Relaxed structures from a DFT study of gaseous SiMe3(NiPr2); name: (diisopropylamino)trimethylsilane

They can include metastable forms and fragments. An ion may have rearranged or come apart. Learned potentials proposed many of the starting structures.

The neutral form of SiMe3(NiPr2) (9 C, 23 H, 1 N and 1 Si atoms, singlet), relaxed in ωB97X-D3(BJ):
34
pbc="F F F"
Si 0.129 -1.078 -0.938
C 1.882 -1.671 -1.26
H 2.405 -1.901 -0.318
H 1.844 -2.595 -1.86
H 2.489 -0.945 -1.822
C -0.571 -0.485 -2.579
H -0.001 0.378 -2.96
H -1.623 -0.175 -2.483
H -0.519 -1.281 -3.34
C -0.858 -2.576 -0.393
H -0.417 -3.047 0.499
H -1.915 -2.361 -0.182
H -0.83 -3.316 -1.21
C -2.284 0.676 0.438
C -0.949 0.496 1.171
C -1.066 -0.497 2.333
N 0.16 0.169 0.266
C 1.205 1.194 0.145
C 1.985 1.374 1.452
C 0.682 2.533 -0.393
H -3.076 0.993 1.136
H -2.193 1.437 -0.352
H -2.615 -0.262 -0.034
H -0.711 1.471 1.623
H -1.363 -1.495 1.983
H -0.099 -0.591 2.85
H -1.82 -0.158 3.062
H 1.924 0.817 -0.599
H 2.403 0.411 1.783
H 2.812 2.09 1.321
H 1.339 1.759 2.258
H -0.021 3.009 0.308
H 1.513 3.239 -0.555
H 0.16 2.389 -1.352

The cation of SiMe3(NiPr2) (9 C, 23 H, 1 N and 1 Si atoms, charge +1, doublet), relaxed in ωB97X-D3(BJ):
34
pbc="F F F"
Si 0.5 0.136 1.462
C -0.805 0.882 2.542
H -1.636 0.191 2.744
H -0.309 1.078 3.508
H -1.208 1.841 2.191
C 0.908 -1.58 2.039
H 0.029 -2.241 1.992
H 1.739 -2.055 1.5
H 1.204 -1.509 3.1
C 1.966 1.255 1.255
H 2.755 0.823 0.622
H 1.674 2.231 0.84
H 2.403 1.436 2.251
C 0.264 -2.155 -1.605
C 0.899 -0.833 -1.15
C 1.388 0.034 -2.317
N -0.047 -0.099 -0.302
C -1.261 0.417 -0.93
C -2.506 -0.16 -0.247
C -1.226 1.952 -0.92
H -0.068 -2.756 -0.746
H -0.59 -1.991 -2.279
H 1.022 -2.732 -2.154
H 1.764 -1.069 -0.515
H 0.588 0.262 -3.035
H 2.169 -0.525 -2.853
H 1.829 0.975 -1.959
H -1.254 0.079 -1.975
H -2.639 0.233 0.769
H -2.466 -1.259 -0.205
H -3.388 0.125 -0.839
H -0.339 2.336 -1.442
H -2.12 2.324 -1.443
H -1.239 2.355 0.102
